Relaxed structures from a DFT study of an O vacancy near the interface of SiO2 on GaN(1-100)

They can include metastable forms and reference structures, such as a clean host or a free molecule. Learned potentials proposed many of the starting structures, and made any amorphous part.

A periodic cell (Ga80H4N80O69Si35), relaxed in HSE06:
268
Lattice="12.7344 0 0 0 10.3688 0 -0.7418 0.9081 25.2844" pbc="T T T"
N 10.889 4.715 0.423
Ga 1.373 2.709 0.6
Ga 10.887 2.739 0.621
N 1.384 4.688 0.642
N 4.572 4.807 0.637
Ga 1.379 7.996 0.645
N 1.433 9.965 0.639
N 7.712 4.593 0.702
Ga 10.922 7.936 0.681
Ga 7.727 8.003 0.703
N 10.839 9.893 0.668
Ga 4.583 2.851 0.795
Ga 4.538 8.026 0.804
N 4.609 9.983 0.814
Ga 7.72 2.675 0.929
N 7.692 9.972 0.903
Ga 12.511 0.218 1.515
Ga 12.483 5.39 1.475
N 2.953 2.199 1.64
N 12.498 2.169 1.572
Ga 2.953 5.432 1.585
Ga 9.33 5.357 1.553
N 9.329 7.305 1.636
N 12.532 7.341 1.606
Ga 2.966 0.247 1.669
Ga 9.331 0.207 1.735
N 9.385 2.151 1.737
Ga 6.164 5.404 1.655
N 6.15 7.348 1.688
N 2.917 7.374 1.682
Ga 6.132 0.244 1.825
N 6.103 2.184 1.826
Ga 12.507 2.803 3.411
N 2.962 4.779 3.428
N 9.341 4.765 3.423
N 12.499 4.765 3.353
Ga 12.524 7.986 3.436
N 12.515 9.951 3.389
Ga 2.948 2.823 3.472
Ga 9.359 2.812 3.528
N 6.148 4.783 3.494
Ga 2.936 8 3.502
Ga 6.149 7.981 3.524
Ga 9.34 7.959 3.475
N 9.341 9.917 3.532
N 2.959 9.96 3.49
Ga 6.14 2.832 3.6
N 6.14 9.932 3.603
Ga 1.348 5.407 4.338
Ga 10.941 5.404 4.348
Ga 1.348 0.227 4.368
Ga 4.529 0.229 4.448
Ga 10.953 0.21 4.386
N 1.35 2.183 4.373
N 4.521 2.185 4.441
N 7.762 2.174 4.449
N 10.954 2.168 4.41
Ga 4.537 5.42 4.394
Ga 7.76 5.408 4.393
N 1.351 7.36 4.416
N 4.533 7.367 4.426
N 7.753 7.353 4.424
N 10.947 7.354 4.395
Ga 7.757 0.214 4.453
Ga 1.359 2.821 6.21
Ga 10.937 2.818 6.234
N 1.36 4.777 6.191
N 4.553 4.782 6.234
N 7.757 4.774 6.234
N 10.934 4.775 6.201
Ga 1.367 8.004 6.25
Ga 10.95 7.997 6.236
N 1.364 9.96 6.212
N 10.945 9.951 6.227
Ga 4.543 2.827 6.26
Ga 7.759 2.82 6.27
Ga 4.541 8.004 6.264
Ga 7.752 7.998 6.259
N 4.54 9.956 6.268
N 7.752 9.95 6.276
N 2.945 2.184 7.142
Ga 2.947 5.421 7.134
Ga 6.158 5.416 7.148
Ga 12.515 5.415 7.145
N 6.152 2.187 7.159
N 9.351 2.184 7.179
N 12.517 2.182 7.152
Ga 9.353 5.411 7.152
N -0.203 7.368 7.203
N 2.949 7.374 7.201
N 6.142 7.367 7.168
N 9.36 7.363 7.157
Ga -0.209 10.595 7.154
Ga 2.944 10.598 7.157
Ga 6.143 10.597 7.157
Ga 9.357 10.595 7.155
Ga -0.224 2.83 8.976
Ga 2.958 2.83 8.963
Ga 6.161 2.834 8.986
Ga 9.341 2.828 9.017
N -0.221 4.787 8.991
N 2.953 4.788 8.968
N 6.168 4.788 8.991
N 9.353 4.779 8.996
Ga 6.141 8.009 9.004
Ga 9.369 8.01 8.985
N -0.205 9.959 8.988
N 2.955 9.964 8.987
N 6.142 9.96 8.981
N 9.352 9.966 8.987
Ga -0.181 8.01 9.054
Ga 2.955 8.018 9.055
N 1.368 2.175 9.859
N 4.563 2.182 9.864
N 7.738 2.208 9.946
N 10.933 2.198 9.936
Ga 4.556 5.436 9.873
Ga 7.768 5.402 9.933
Ga 10.929 5.409 9.948
Ga 1.371 5.451 9.906
N 7.763 7.355 9.858
N 10.953 7.364 9.949
Ga 1.379 10.578 9.931
Ga 4.549 10.59 9.903
Ga 7.736 10.62 9.868
Ga 10.945 10.605 9.902
N 4.548 7.386 9.979
N 1.4 7.397 10.078
Ga 1.379 2.872 11.635
Ga 7.776 8.034 11.641
Ga 4.554 2.846 11.662
N 1.367 4.836 11.716
N 4.562 4.803 11.677
N 4.534 9.959 11.722
N 7.723 9.979 11.666
N 10.951 9.954 11.717
Ga 7.715 2.834 11.807
Ga 10.942 2.85 11.772
N 7.791 4.776 11.797
N 10.908 4.798 11.803
Ga 4.579 8.024 11.842
Ga 10.961 8.007 11.769
N 1.387 9.934 11.755
Ga 1.415 8.016 12.011
N 2.952 2.227 12.516
N 9.339 2.147 12.632
N -0.163 2.152 12.609
Ga 6.149 5.378 12.647
N 6.255 7.334 12.605
N 9.325 7.426 12.645
Ga 9.327 10.582 12.582
N 6.094 2.141 12.718
Ga -0.209 5.375 12.743
Ga 2.988 5.415 12.66
Ga 6.137 10.547 12.656
Ga -0.201 10.551 12.683
Ga 2.963 10.615 12.712
Ga 9.346 5.446 12.813
N -0.238 7.33 12.905
N 3.109 7.378 13.106
H 9.367 2.414 13.616
Si 0.042 2.771 14.237
Si 2.897 2.86 14.158
O -0.17 4.351 14.244
O 2.889 4.444 14.155
O 5.985 4.409 14.174
Si 6.382 7.971 14.248
Si 9.225 8.186 14.248
O 6.103 9.539 14.177
O 9.168 9.778 14.179
H 2.892 10.271 14.194
Si 5.758 2.84 14.322
O -0.229 9.628 14.259
Si 12.155 8.091 14.508
O 9.471 5.078 14.6
O 1.509 2.299 14.773
O 4.277 2.349 14.812
O 5.221 7.088 14.94
Si 3.649 7.506 14.887
O 7.837 7.61 14.884
O 10.614 7.765 14.933
O 11.641 1.967 15.053
O 6.678 2.174 15.435
O 3.72 8.929 15.709
O 2.857 6.472 15.833
O 0.178 7.421 15.757
Si 9.366 4.765 16.173
O 7.915 4.163 16.507
Si 11.376 2.353 16.594
O 10.418 3.62 16.614
Si 7.261 2.744 16.823
O 8.227 1.526 17.184
O 0.054 2.737 17.257
O 9.576 5.934 17.272
Si 3.931 9.165 17.318
O 10.768 1.098 17.402
Si 0.126 7.605 17.376
Si 2.8 6.424 17.462
O 0.457 9.166 17.614
O 2.841 10.305 17.693
O 1.259 6.585 17.922
O 6.265 3.02 18.047
O 3.64 7.708 17.977
O 5.324 9.608 18.043
O 3.442 5.098 18.115
Si 9.373 1.164 18.215
O 11.499 7.317 18.169
Si 1.483 10.001 18.524
Si 10.126 6.608 18.628
Si 0.461 2.522 18.801
O 9.076 10.132 18.877
O 0.822 0.98 19.072
O 1.696 3.452 19.093
O 8.994 7.619 19.172
O 9.45 2.352 19.312
Si 3.122 4.078 19.338
Si 5.774 2.619 19.523
O 4.193 2.894 19.478
Si 5.678 9.896 19.628
O 1.892 9.043 19.734
O 6.085 1.075 19.807
O 11.996 3.004 19.751
O 10.445 5.679 19.938
Si 8.618 8.995 19.902
O 7.003 9.067 20.113
Si 10.625 2.505 20.416
O 4.363 9.647 20.557
O 6.482 3.455 20.721
O 3.062 4.817 20.759
Si 2.966 8.878 20.911
O 10.905 1.037 20.981
O 3.382 7.35 21.064
O 8.176 5.415 21.168
O 5.472 5.81 21.23
Si 9.776 5.168 21.329
O 9.525 9.185 21.261
O 10.121 3.593 21.483
Si 6.719 4.82 21.544
Si 3.882 5.931 21.552
O -0.531 9.26 21.847
Si 10.788 10.048 21.83
O 2.122 9.33 22.198
O 10.359 5.837 22.714
Si 0.68 9.472 22.945
O 3.492 5.745 23.123
O 6.736 4.682 23.164
O 10.67 10.576 23.353
O 8.236 11.006 23.837
O 2.6 0.922 23.851
O 5.424 11.057 23.889
O 8.268 6.621 23.971
Si 9.874 6.5 24.119
O 5.626 6.795 24.138
Si 0.994 1.084 24.205
O 0.579 8.419 24.175
Si 9.743 1.067 24.325
O 0.598 2.652 24.315
Si 6.907 5.849 24.261
O 10.018 2.638 24.393
Si 4.037 6.588 24.378
O 10.422 7.966 24.381
Si 6.866 1.141 24.539
Si 4.017 1.289 24.494
O 4.094 2.881 24.538
O 3.472 8.064 24.525
H 7.018 8.72 24.473
O 6.964 2.713 24.652
H 0.67 5.972 24.975

A periodic cell (Ga160H8N160O139Si70, charge +2), relaxed in HSE06:
537
Lattice="12.7344 10.3688 0 -12.7344 10.3688 0 -0.7418 0.9081 25.2844" pbc="T T T"
N -1.845 4.721 0.416
N -1.851 15.099 0.427
Ga -1.851 2.736 0.588
N 4.561 4.832 0.622
N 10.815 9.91 0.624
N -11.272 10.047 0.598
Ga -1.86 13.14 0.627
N 4.562 15.185 0.61
Ga 1.386 18.427 0.604
Ga 1.393 2.777 0.698
N -5.025 4.609 0.686
N 1.384 4.741 0.686
Ga -1.818 7.934 0.669
Ga -5.007 8.014 0.694
Ga 1.378 8.02 0.73
Ga 7.722 8.01 0.69
N -1.874 9.896 0.675
N 1.397 10.021 0.668
N -5.029 14.978 0.693
N 1.375 15.145 0.675
Ga -1.82 18.328 0.654
Ga 4.539 8.012 0.838
Ga -8.187 8.056 0.79
N -8.102 10.011 0.806
N 4.536 9.975 0.797
Ga -8.143 13.235 0.799
Ga 1.335 13.229 0.761
Ga 4.557 13.235 0.766
N -5.02 9.982 0.889
N 7.641 9.982 0.875
Ga -5.006 13.058 0.918
Ga 7.69 13.061 0.908
Ga -0.232 0.24 1.487
Ga -3.41 5.361 1.549
Ga -0.268 5.402 1.493
Ga -0.276 15.83 1.488
N -0.248 2.192 1.565
Ga -6.575 5.42 1.642
Ga 2.963 5.444 1.614
N -3.398 7.312 1.623
N -0.202 7.372 1.607
Ga -0.292 10.638 1.591
N -0.256 12.574 1.612
Ga -3.413 15.745 1.552
Ga 2.968 15.864 1.591
N -3.412 17.693 1.622
N -0.199 17.772 1.588
Ga 6.164 5.408 1.655
N -6.583 7.362 1.676
N 2.908 7.403 1.704
N 6.146 7.357 1.689
Ga -9.742 10.645 1.684
Ga -3.405 10.59 1.74
Ga 9.309 10.579 1.701
N -3.343 12.532 1.737
N 9.357 12.526 1.687
N -9.753 12.6 1.679
N 2.932 12.594 1.673
N 2.917 17.797 1.665
Ga -6.581 10.63 1.822
Ga 6.108 10.631 1.814
Ga 3.01 10.663 1.799
N -6.616 12.57 1.819
N 6.053 12.566 1.8
Ga -0.24 2.815 3.417
N -3.399 4.77 3.41
N -0.242 4.782 3.356
N 2.964 4.803 3.444
N -0.222 9.967 3.412
N -3.396 15.151 3.418
N -0.241 15.169 3.354
N 2.96 15.18 3.423
Ga -0.213 18.388 3.429
N -0.222 20.35 3.363
Ga -3.39 2.816 3.5
Ga 2.962 2.842 3.508
Ga -9.798 8.029 3.5
Ga -6.585 7.996 3.519
Ga -3.398 7.969 3.473
Ga -0.223 7.999 3.464
Ga 2.934 8.001 3.548
Ga 6.149 7.992 3.532
Ga 9.336 7.976 3.466
N -3.39 9.928 3.53
N 9.327 9.935 3.502
N -9.772 9.984 3.49
N 2.947 9.965 3.54
Ga -3.38 13.199 3.534
Ga -0.247 13.215 3.46
Ga 2.946 13.235 3.52
N -6.589 15.164 3.49
N 6.14 15.164 3.477
N -6.588 9.946 3.594
N 6.117 9.946 3.583
Ga -6.588 13.212 3.602
Ga 6.121 13.218 3.587
Ga 1.344 15.809 4.346
N -1.8 2.181 4.391
N 1.345 2.205 4.371
Ga -4.98 5.416 4.388
Ga -1.807 5.409 4.354
Ga 1.341 5.415 4.355
Ga 4.545 5.429 4.413
N -8.202 7.386 4.417
N -4.983 7.361 4.415
N -1.796 7.362 4.394
N 1.341 7.372 4.426
N 4.536 7.378 4.434
N 7.751 7.367 4.418
Ga -11.39 10.617 4.365
Ga -1.798 10.595 4.414
Ga 1.332 10.623 4.414
Ga 7.749 10.594 4.441
Ga 10.943 10.592 4.37
N -4.97 12.554 4.449
N -1.791 12.552 4.423
N 1.343 12.576 4.386
N 4.516 12.566 4.447
N 7.745 12.553 4.422
Ga -4.976 15.79 4.397
Ga -1.803 15.799 4.356
Ga 4.541 15.812 4.399
N -1.79 17.747 4.383
N 1.349 17.756 4.406
Ga -8.197 10.612 4.454
Ga -4.978 10.594 4.46
Ga 4.54 10.615 4.486
N -8.2 12.567 4.451
Ga -1.807 2.824 6.23
Ga 1.355 2.828 6.22
N -4.982 4.78 6.222
N -1.806 4.781 6.197
N 1.357 4.786 6.196
N 4.555 4.79 6.241
Ga -1.791 8.002 6.248
N -11.373 9.975 6.203
N -1.792 9.957 6.237
N 1.36 9.968 6.231
N 10.94 9.965 6.209
Ga 1.356 13.209 6.235
N -4.978 15.153 6.231
N -1.803 15.158 6.2
N 1.359 15.162 6.188
N 4.553 15.162 6.23
Ga -1.787 18.38 6.234
Ga -8.194 8.015 6.266
Ga -4.985 8.004 6.26
Ga 1.361 8.011 6.272
Ga 4.543 8.009 6.284
Ga 7.751 8.008 6.263
N -8.193 9.966 6.266
N -4.982 9.957 6.275
N 4.54 9.962 6.282
N 7.746 9.961 6.26
Ga -8.186 13.203 6.275
Ga -4.977 13.198 6.277
Ga -1.805 13.202 6.254
Ga 4.545 13.211 6.275
Ga 7.754 13.196 6.259
Ga 1.366 18.389 6.25
N -0.227 2.189 7.145
Ga 2.946 5.425 7.144
N -9.791 12.561 7.141
N 2.946 12.562 7.145
Ga -0.221 15.798 7.15
Ga 2.947 15.803 7.14
Ga -3.388 5.414 7.155
Ga -0.226 5.419 7.152
N -6.593 7.374 7.163
N -3.38 7.367 7.155
N -0.21 7.372 7.206
N 2.947 7.379 7.205
N 6.145 7.374 7.17
Ga -9.792 10.606 7.159
Ga -6.591 10.603 7.165
Ga -3.383 10.602 7.168
Ga -0.217 10.604 7.175
Ga 2.943 10.608 7.178
Ga 6.148 10.605 7.169
Ga 9.354 10.602 7.15
N -6.579 12.561 7.163
N -3.387 12.559 7.185
N -0.222 12.56 7.157
N 6.153 12.562 7.155
N 9.343 12.559 7.168
Ga -6.573 15.791 7.159
Ga -3.384 15.79 7.158
Ga 6.159 15.793 7.152
N -3.375 17.742 7.152
N -0.205 17.749 7.196
N 2.947 17.753 7.195
Ga -0.215 20.971 7.151
Ga -0.228 2.83 8.978
N -3.385 4.779 8.992
N -0.224 4.788 8.989
N 2.954 4.789 8.971
Ga -6.593 8.011 9.007
Ga -3.368 8.011 8.99
Ga 6.143 8.011 9.013
N -9.78 9.968 8.984
N -6.591 9.961 8.982
N -3.383 9.967 8.992
N -0.207 9.96 8.996
N 2.956 9.965 8.996
N 6.144 9.962 8.983
N 9.35 9.97 8.979
Ga -9.776 13.199 8.969
Ga -6.572 13.205 8.996
Ga -3.395 13.201 9.027
Ga -0.225 13.204 8.987
Ga 2.961 13.205 8.973
Ga 6.164 13.207 8.991
Ga 9.338 13.198 9.016
N -6.565 15.158 8.992
N -3.382 15.152 8.995
N -0.22 15.161 8.987
N 2.954 15.162 8.967
N 6.169 15.159 8.988
Ga -3.365 18.383 8.988
N -0.208 20.333 8.98
Ga -0.184 8.011 9.065
Ga 2.955 8.02 9.067
Ga -0.181 18.384 9.055
Ga 2.955 18.392 9.057
N -1.805 2.198 9.932
N 1.365 2.174 9.856
Ga -4.966 5.402 9.938
Ga 1.369 5.448 9.908
Ga 4.557 5.434 9.879
N -4.971 7.355 9.858
N -1.785 7.362 9.95
N 7.765 7.356 9.86
Ga -11.358 10.578 9.931
Ga -8.186 10.59 9.907
Ga -5 10.621 9.876
Ga -1.791 10.607 9.914
Ga 1.378 10.579 9.941
Ga 4.552 10.59 9.913
Ga 7.738 10.621 9.874
Ga 10.944 10.606 9.902
N 1.37 12.545 9.857
N -8.171 12.55 9.865
N -1.802 12.567 9.937
N 4.566 12.551 9.864
N 7.738 12.578 9.946
Ga -4.966 15.771 9.938
Ga -1.804 15.781 9.949
Ga 1.371 15.824 9.909
Ga 4.558 15.807 9.876
N -1.782 17.735 9.945
Ga -1.809 5.407 9.951
N -8.186 7.388 9.976
N 4.549 7.385 9.982
N -4.997 12.577 9.95
N 1.398 7.394 10.079
N 1.399 17.768 10.073
Ga 1.379 2.865 11.636
Ga -4.955 8.033 11.644
Ga 7.777 8.031 11.646
Ga 1.384 13.242 11.635
N 1.366 4.828 11.713
N 4.566 4.797 11.678
N -8.199 9.957 11.724
N -5.008 9.977 11.671
N -1.782 9.952 11.725
N 4.536 9.954 11.728
N 7.724 9.976 11.669
N 10.951 9.952 11.715
Ga -8.177 13.208 11.668
Ga 4.56 13.214 11.666
N 1.368 15.205 11.716
N 4.566 15.171 11.677
Ga -1.793 2.845 11.773
N -4.94 4.774 11.799
N -1.827 4.794 11.802
Ga -8.152 8.023 11.844
Ga -1.774 8.004 11.772
Ga 4.58 8.02 11.85
N -11.348 9.932 11.753
N 1.39 9.928 11.758
Ga -5.018 13.2 11.815
Ga -1.79 13.217 11.775
Ga 7.717 13.2 11.813
N -4.944 15.142 11.795
N -1.822 15.165 11.798
Ga -1.771 18.373 11.77
Ga 1.414 8.01 12.016
Ga 1.416 18.383 12.014
N -9.781 12.591 12.517
N 2.956 12.595 12.513
N -0.164 2.147 12.609
N -6.475 7.332 12.603
N 6.255 7.329 12.611
N -3.406 7.424 12.648
Ga -3.406 10.581 12.591
Ga 9.33 10.578 12.587
N -3.392 12.515 12.636
N -0.157 12.514 12.6
N 9.341 12.511 12.634
N -3.407 17.79 12.644
Ga -0.209 5.368 12.741
Ga 2.987 5.4 12.654
Ga -6.596 10.542 12.662
Ga -0.197 10.544 12.689
Ga 6.139 10.543 12.665
Ga -9.771 10.61 12.715
Ga 2.965 10.615 12.714
N -6.638 12.505 12.725
N 6.097 12.506 12.724
Ga -6.584 15.74 12.653
Ga -0.208 15.739 12.747
Ga 6.151 15.745 12.65
Ga 2.991 15.783 12.66
Ga -0.201 20.916 12.685
Ga -3.386 5.444 12.818
Ga -3.387 15.81 12.802
N -0.238 7.322 12.902
N -0.236 17.694 12.904
N 3.107 7.359 13.108
N 3.114 17.744 13.103
H -3.363 12.786 13.618
H 9.372 12.777 13.618
Si 0.045 2.77 14.236
O -0.163 4.35 14.243
O 2.892 4.44 14.157
Si -6.346 7.964 14.247
O -6.626 9.532 14.18
O 6.103 9.533 14.185
O -3.563 9.776 14.187
O 9.17 9.77 14.182
H -9.847 10.264 14.196
H 2.885 10.284 14.196
Si 0.048 13.127 14.228
Si -9.835 13.223 14.161
Si 2.9 13.228 14.155
O -0.182 14.704 14.242
O -6.743 14.771 14.18
O 2.886 14.812 14.154
O 5.99 14.774 14.176
Si 6.384 7.965 14.253
Si -3.506 8.183 14.252
O -0.21 9.612 14.263
Si -6.973 13.201 14.331
Si 5.759 13.206 14.328
Si -3.507 18.546 14.251
O -0.232 19.99 14.26
Si -0.575 8.077 14.505
Si -0.578 18.451 14.509
O -3.241 5.085 14.607
O -3.262 15.416 14.58
O 1.51 2.293 14.772
O -8.456 12.713 14.816
O 1.513 12.662 14.77
O 4.276 12.716 14.813
O -7.504 7.07 14.933
Si 3.644 7.472 14.879
O -4.892 7.603 14.886
O 7.84 7.6 14.886
O -2.117 7.764 14.939
Si 3.661 17.867 14.882
O -2.119 18.121 14.933
O 5.221 7.084 14.95
O -1.075 12.291 15.034
O -1.094 1.976 15.058
O -6.055 12.532 15.447
O 6.668 12.539 15.45
O -8.985 8.922 15.699
O 3.68 8.913 15.67
O 0.178 7.389 15.752
O 2.869 16.838 15.834
O 0.181 17.774 15.754
O 2.882 6.446 15.864
Si -3.36 15.097 16.147
Si -3.358 4.77 16.177
O -4.814 4.169 16.494
O -4.82 14.53 16.508
Si -1.341 2.369 16.6
O -2.309 3.629 16.636
Si -1.355 12.681 16.567
O -2.353 13.911 16.577
Si -5.449 13.099 16.825
Si 7.295 13.108 16.816
O 8.289 11.901 17.134
O 0.075 2.77 17.248
O -4.473 11.88 17.176
O 0.047 13.125 17.223
O -3.076 16.248 17.242
O -3.16 5.935 17.291
Si -8.774 9.161 17.306
Si 3.915 9.181 17.258
Si 0.122 7.59 17.365
O -1.93 11.431 17.409
O 10.818 11.477 17.422
Si 0.143 17.971 17.371
Si 2.811 6.429 17.489
Si 2.821 16.795 17.461
O 0.435 9.165 17.58
O 0.473 19.538 17.585
O -9.863 10.305 17.665
O 2.827 10.317 17.659
O 1.269 6.602 17.942
O 1.282 16.958 17.925
O -9.069 7.708 17.971
O 3.624 7.75 17.981
O 5.318 9.641 17.951
O -7.387 9.597 18.059
O -6.411 13.362 18.077
O 6.346 13.361 18.083
O 3.472 15.477 18.127
O 3.453 5.132 18.2
O -1.22 7.302 18.193
Si -3.335 11.499 18.205
Si 9.398 11.494 18.189
O -1.208 17.678 18.185
Si -11.228 10.009 18.481
Si 1.455 10.027 18.458
Si -2.588 6.578 18.649
Si -2.574 16.934 18.604
Si 0.466 2.527 18.792
O 9.077 10.056 18.763
Si 0.468 12.917 18.758
O -3.631 10.095 18.873
O -11.866 11.363 19.036
O 0.806 11.366 19.031
O 1.661 3.502 19.129
O 1.715 13.823 19.058
O -3.754 17.909 19.102
O -3.701 7.587 19.246
Si 3.134 4.018 19.341
O -3.256 12.659 19.336
O -8.566 13.163 19.349
Si 3.153 14.421 19.313
O 9.429 12.622 19.352
O 4.206 13.215 19.411
Si 5.698 9.858 19.532
Si -6.98 12.948 19.514
Si 5.787 12.95 19.524
Si -7.05 9.869 19.646
O -0.757 2.951 19.738
O 1.837 9.095 19.718
O -0.718 13.395 19.728
O 1.902 19.417 19.695
Si 8.609 8.931 19.796
O -6.65 11.417 19.848
O 6.06 11.396 19.818
O -2.253 5.632 19.948
Si -4.1 8.981 19.914
O -2.279 16.018 19.936
O 6.993 8.999 19.989
O -5.708 9.054 20.137
Si -2.1 2.412 20.423
Si -2.067 12.868 20.403
O 4.392 9.509 20.469
O -8.363 9.59 20.576
Si 3.022 8.709 20.7
O -6.356 13.823 20.736
O 3.197 4.611 20.84
O 3.298 7.153 20.778
O 6.446 13.773 20.762
O 3.125 15.09 20.775
Si -9.771 8.811 20.864
O 10.946 11.303 20.957
O -1.708 11.406 20.992
O 3.376 17.642 20.951
O -4.533 5.338 21.144
O 5.506 5.863 21.245
O 9.451 9.129 21.178
O -4.551 15.712 21.165
O 5.504 16.164 21.234
Si -2.935 5.094 21.322
O -3.177 9.215 21.283
Si -2.946 15.507 21.323
O -2.586 3.523 21.488
Si 3.907 5.865 21.505
O -2.578 13.933 21.488
Si -6.025 15.176 21.544
Si 6.736 15.154 21.541
Si 3.905 16.264 21.519
O -0.485 9.217 21.789
Si -1.926 10.072 21.834
O -0.672 19.37 21.796
Si -2.006 20.306 21.783
O 2.226 9.002 22.137
O -10.657 9.168 22.159
O -2.372 5.801 22.713
Si 0.771 8.911 22.694
O -2.383 16.179 22.718
Si 0.595 19.665 22.797
O 3.453 5.863 23.072
O -12.419 10.878 23.134
O 3.5 16.135 23.097
O -6.029 15.057 23.169
O 6.784 15.061 23.168
O 10.468 10.458 23.286
O -1.935 10.588 23.37
O -4.421 11.01 23.83
O 2.399 11.142 23.794
O 8.139 11.11 23.817
O -10.087 11.296 23.841
O 5.309 11.026 23.855
O -7.26 11.085 23.879
O -4.453 6.661 23.968
O -4.474 16.995 23.955
Si -2.851 6.491 24.111
O -7.104 6.81 24.116
O 5.615 6.82 24.133
Si -2.867 16.865 24.11
Si -5.815 5.877 24.247
O 0.572 8.577 24.187
O 0.559 18.8 24.158
Si -2.922 11.443 24.332
Si 9.689 11.429 24.268
Si -11.626 11.671 24.261
Si -5.839 16.233 24.252
O -2.72 2.627 24.354
O 0.791 2.864 24.368
Si 4.03 6.62 24.368
O -2.256 7.95 24.366
O -2.608 13.004 24.406
O 0.641 13.225 24.375
Si 4.04 16.98 24.352
O -2.307 18.32 24.38
O -9.256 8.084 24.516
O 3.441 8.092 24.54
H -5.71 8.744 24.46
H 7.007 8.742 24.456
Si -5.811 11.519 24.525
Si 6.758 11.527 24.522
Si 3.909 11.58 24.467
Si -8.671 11.677 24.486
O 3.748 13.159 24.516
O -8.603 13.271 24.54
Si 1.172 11.784 24.59
O -5.678 13.089 24.641
O 6.672 13.097 24.648
H 0.68 5.945 24.995
H 0.659 16.383 24.992
